Relaxed structures: P-3m1 CaO2H2(0001) on Imma MgB7(001)

6 cells of CaO2H2(0001) on 1 of MgB7(001), with [1-100] along [100]; the film is strained by −2.8% and −3.8% in the plane and +2.1% along its normal. The learned potential PET-MAD placed the film on the substrate, for up to three pairs of terminations. DFT then relaxed up to 6 Å on each side of the interface, with the rest of the substrate held and the rest of the film rigid, and the same atoms of each slab alone.

The interface (112 B, 24 Ca, 48 H, 16 Mg and 48 O atoms), relaxed in r2SCAN+rVV10:
248
Lattice="5.9545 0 0 0 10.416 0 0 0 50.4" pbc="T T F"
Mg 4.224 2.604 7.35
B 2.976 0.795 7.953
B 2.973 4.412 7.95
B 2.128 5.84 8.12
B 3.811 5.856 8.118
B 2.132 9.782 8.117
B 3.813 9.765 8.118
Mg 0.066 7.788 8.21
B 0.018 1.772 8.581
B 0.018 3.437 8.581
B 4.506 0.82 8.884
B 1.458 0.854 8.864
B 1.456 4.353 8.867
B 4.503 4.387 8.887
B 2.967 6.96 9.191
B 2.97 8.664 9.191
B 2.972 1.749 9.477
B 2.972 3.457 9.477
B 1.463 6.008 9.703
B 4.486 6.025 9.703
B 1.463 9.613 9.7
B 4.486 9.598 9.703
B 5.952 6.729 10.275
B 5.952 8.891 10.269
B 2.047 0.68 10.607
B 3.905 0.677 10.611
B 2.049 4.525 10.608
B 3.904 4.53 10.613
Mg 0.053 2.602 10.727
B 2.976 6.04 10.752
B 2.977 9.583 10.753
Mg 1.499 7.813 11.355
Mg 4.457 7.813 11.363
B 0.001 6.072 11.944
B 0 9.551 11.941
B 0.939 0.661 12.043
B 5.013 0.662 12.041
B 0.94 4.546 12.043
B 5.014 4.545 12.041
Mg 2.977 2.604 12.268
B 2.977 6.684 12.431
B 2.977 8.94 12.431
B 1.471 6.022 13.003
B 4.483 6.022 13.003
B 1.471 9.601 13.003
B 4.483 9.601 13.003
B 0 1.733 13.166
B 0 3.475 13.166
B 0 6.941 13.563
B 0 8.683 13.563
B 1.471 0.815 13.726
B 4.483 0.815 13.726
B 1.471 4.394 13.726
B 4.484 4.394 13.726
B 2.977 1.476 14.298
B 2.977 3.732 14.298
Mg 2.977 7.812 14.461
B 0.927 5.874 14.686
B 5.027 5.874 14.686
B 0.927 9.75 14.686
B 5.027 9.75 14.686
B 0 0.861 14.791
B 0 4.347 14.791
Mg 1.489 2.604 15.388
Mg 4.466 2.604 15.388
B 2.977 0.861 15.984
B 2.977 4.347 15.984
B 2.05 5.874 16.089
B 3.904 5.874 16.089
B 2.05 9.75 16.089
B 3.904 9.75 16.089
Mg 0 7.812 16.314
B 0 1.476 16.477
B 0 3.732 16.477
B 1.506 0.815 17.049
B 4.448 0.815 17.049
B 1.506 4.394 17.049
B 4.448 4.394 17.049
B 2.977 6.941 17.213
B 2.977 8.683 17.213
B 2.977 1.733 17.609
B 2.977 3.475 17.609
B 1.506 6.022 17.772
B 4.448 6.022 17.772
B 1.506 9.601 17.772
B 4.448 9.601 17.772
B 0 6.684 18.344
B 0 8.94 18.344
Mg 0.29 2.604 18.525
B 2.045 0.648 18.733
B 3.907 0.633 18.721
B 2.045 4.561 18.734
B 3.907 4.576 18.722
B 2.969 6.084 18.843
B 2.969 9.54 18.843
Mg 1.469 7.813 19.466
Mg 4.46 7.813 19.457
B 5.94 6.056 20.037
B 5.939 9.569 20.036
B 0.914 0.669 20.132
B 5.016 0.656 20.132
Mg 3.363 2.604 20.061
B 0.914 4.541 20.133
B 5.017 4.554 20.132
B 2.96 6.717 20.569
B 2.959 8.909 20.57
B 1.493 5.998 21.103
B 4.423 5.988 21.107
B 1.492 9.628 21.102
B 4.423 9.639 21.108
B 5.904 1.767 21.171
B 5.904 3.442 21.171
B 5.924 6.928 21.643
B 5.922 8.699 21.643
B 4.386 0.91 21.837
B 4.386 4.3 21.837
B 1.45 0.914 21.86
B 1.451 4.297 21.861
B 2.926 1.791 22.123
B 2.927 3.42 22.123
B 0.683 9.954 22.549
B 0.688 5.676 22.553
B 5.874 0.992 22.771
B 5.875 4.224 22.765
B 5.019 5.755 22.77
Mg 3.602 7.81 22.813
B 5.014 9.872 22.774
Mg 1.582 2.611 23.943
H 2.991 0.891 24.307
H 2.986 4.363 24.32
H 5.394 2.562 24.55
H 5.697 6.281 24.649
H 1.746 7.817 24.566
H 5.718 9.373 24.645
O 2.707 7.809 24.694
O 2.577 1.104 25.169
O 2.57 4.134 25.176
O 5.736 2.598 25.47
O 5.85 6.278 25.615
O 5.875 9.378 25.61
Ca 3.638 9.549 26.103
Ca 3.621 6.108 26.17
Ca 0.711 0.818 26.589
Ca 3.684 2.614 26.605
Ca 0.686 4.404 26.56
Ca 0.554 7.823 27.082
O 4.584 4.456 27.606
O 4.321 7.852 27.556
O 4.63 0.805 27.666
O 1.866 9.61 27.681
O 1.716 2.627 27.81
O 1.814 6.032 27.779
H 4.254 0.536 28.512
H 4.449 4.595 28.55
H 4.006 7.881 28.466
H 1.222 2.614 28.643
H 2.156 5.602 28.574
H 2.2 9.56 28.583
H 2.476 1.019 29.24
H 5.842 5.911 29.193
H 5.679 9.611 29.196
H 5.364 2.255 29.251
H 2.598 3.829 29.256
H 2.441 7.371 29.262
O 2.698 0.743 30.139
O 5.675 2.479 30.139
O 2.698 4.215 30.139
O 5.675 5.951 30.139
O 2.698 7.687 30.139
O 5.675 9.423 30.139
Ca 0.708 0.743 31.336
Ca 3.685 2.479 31.336
Ca 0.708 4.215 31.336
Ca 3.685 5.951 31.336
Ca 0.708 7.687 31.336
Ca 3.685 9.423 31.336
O 4.67 0.742 32.532
O 1.692 2.478 32.532
O 4.67 4.214 32.532
O 1.692 5.95 32.532
O 4.67 7.686 32.532
O 1.692 9.422 32.532
H 4.678 0.741 33.499
H 1.701 2.477 33.499
H 4.678 4.213 33.499
H 1.701 5.949 33.499
H 4.678 7.685 33.499
H 1.701 9.421 33.499
H 2.699 0.744 34.002
H 5.677 2.48 34.002
H 2.699 4.216 34.002
H 5.677 5.952 34.002
H 2.699 7.688 34.002
H 5.677 9.424 34.002
O 2.698 0.743 34.969
O 5.675 2.479 34.969
O 2.698 4.215 34.969
O 5.675 5.951 34.969
O 2.698 7.687 34.969
O 5.675 9.423 34.969
Ca 0.708 0.743 36.166
Ca 3.685 2.479 36.166
Ca 0.708 4.215 36.166
Ca 3.685 5.951 36.166
Ca 0.708 7.687 36.166
Ca 3.685 9.423 36.166
O 4.67 0.742 37.362
O 1.692 2.478 37.362
O 4.67 4.214 37.362
O 1.692 5.95 37.362
O 4.67 7.686 37.362
O 1.692 9.422 37.362
H 4.68 0.742 38.324
H 1.703 2.478 38.324
H 4.68 4.214 38.324
H 1.703 5.95 38.324
H 4.68 7.686 38.324
H 1.703 9.422 38.324
H 2.704 0.743 38.892
H 5.681 2.479 38.892
H 2.704 4.215 38.892
H 5.681 5.951 38.892
H 2.704 7.687 38.892
H 5.681 9.423 38.892
O 2.703 0.746 39.853
O 5.68 2.482 39.853
O 2.703 4.218 39.853
O 5.68 5.954 39.853
O 2.703 7.69 39.853
O 5.68 9.426 39.853
Ca 0.712 0.746 41.051
Ca 3.689 2.482 41.051
Ca 0.712 4.218 41.051
Ca 3.689 5.954 41.051
Ca 0.712 7.689 41.051
Ca 3.689 9.425 41.051
O 4.671 0.746 42.231
O 1.694 2.482 42.231
O 4.671 4.218 42.231
O 1.694 5.954 42.231
O 4.671 7.689 42.231
O 1.694 9.425 42.231
H 4.694 0.739 43.187
H 1.717 2.475 43.187
H 4.694 4.211 43.187
H 1.717 5.947 43.187
H 4.694 7.683 43.187
H 1.717 9.419 43.187

The strained slab of P-3m1 CaO2H2(0001) alone (24 Ca, 48 H and 48 O atoms), relaxed in r2SCAN+rVV10:
120
Lattice="5.9545 0 0 0 10.416 0 0 0 32" pbc="T T F"
H 2.838 0.768 6.58
H 5.575 2.643 6.58
H 2.587 4.109 6.583
H 5.807 5.982 6.588
H 2.585 7.836 6.583
H 5.582 9.306 6.582
O 2.712 0.772 7.529
O 5.628 2.545 7.531
O 2.648 4.209 7.533
O 5.689 5.981 7.538
O 2.647 7.749 7.534
O 5.63 9.413 7.532
Ca 0.679 0.771 8.61
Ca 3.654 5.979 8.617
Ca 3.655 2.507 8.76
Ca 0.677 4.243 8.765
Ca 0.678 7.715 8.771
Ca 3.656 9.451 8.758
O 4.672 0.771 9.904
O 1.649 2.48 9.906
O 4.624 4.268 9.907
O 1.694 5.979 9.911
O 4.623 7.689 9.907
O 1.649 9.482 9.904
H 4.88 0.776 10.845
H 1.552 2.293 10.847
H 1.564 9.65 10.85
H 4.525 4.441 10.85
H 1.896 5.951 10.853
H 4.518 7.531 10.852
H 2.861 0.767 11.44
H 5.549 2.674 11.439
H 2.568 4.062 11.441
H 5.821 5.987 11.437
H 2.56 7.856 11.436
H 5.552 9.297 11.436
O 2.664 0.77 12.383
O 5.641 2.506 12.383
O 2.664 4.242 12.383
O 5.641 5.978 12.383
O 2.664 7.714 12.383
O 5.641 9.45 12.383
Ca 0.674 0.77 13.58
Ca 3.651 2.506 13.58
Ca 0.674 4.242 13.58
Ca 3.651 5.978 13.58
Ca 0.674 7.714 13.58
Ca 3.651 9.45 13.58
O 4.635 0.77 14.776
O 1.658 2.506 14.776
O 4.635 4.242 14.776
O 1.658 5.978 14.776
O 4.635 7.714 14.776
O 1.658 9.45 14.776
H 4.644 0.768 15.743
H 1.667 2.504 15.743
H 4.644 4.24 15.743
H 1.667 5.976 15.743
H 4.644 7.712 15.743
H 1.667 9.448 15.743
H 2.665 0.771 16.246
H 5.642 2.507 16.246
H 2.665 4.243 16.246
H 5.642 5.979 16.246
H 2.665 7.715 16.246
H 5.642 9.451 16.246
O 2.664 0.77 17.213
O 5.641 2.506 17.213
O 2.664 4.242 17.213
O 5.641 5.978 17.213
O 2.664 7.714 17.213
O 5.641 9.45 17.213
Ca 0.674 0.77 18.41
Ca 3.651 2.506 18.41
Ca 0.674 4.242 18.41
Ca 3.651 5.978 18.41
Ca 0.674 7.714 18.41
Ca 3.651 9.45 18.41
O 4.635 0.77 19.606
O 1.658 2.506 19.606
O 4.635 4.242 19.606
O 1.658 5.978 19.606
O 4.635 7.714 19.606
O 1.658 9.45 19.606
H 4.646 0.769 20.568
H 1.668 2.505 20.568
H 4.646 4.241 20.568
H 1.668 5.977 20.568
H 4.646 7.713 20.568
H 1.668 9.449 20.568
H 2.67 0.77 21.136
H 5.647 2.506 21.136
H 2.67 4.242 21.136
H 5.647 5.978 21.136
H 2.67 7.714 21.136
H 5.647 9.45 21.136
O 2.669 0.773 22.097
O 5.646 2.509 22.097
O 2.669 4.245 22.097
O 5.646 5.981 22.097
O 2.669 7.717 22.097
O 5.646 9.453 22.097
Ca 0.678 0.773 23.295
Ca 3.655 2.509 23.295
Ca 0.678 4.245 23.295
Ca 3.655 5.981 23.295
Ca 0.678 7.717 23.295
Ca 3.655 9.453 23.295
O 4.637 0.773 24.475
O 1.66 2.509 24.475
O 4.637 4.245 24.475
O 1.66 5.981 24.475
O 4.637 7.717 24.475
O 1.66 9.453 24.475
H 4.66 0.766 25.431
H 1.682 2.502 25.431
H 4.66 4.238 25.431
H 1.682 5.974 25.431
H 4.66 7.71 25.431
H 1.682 9.446 25.431
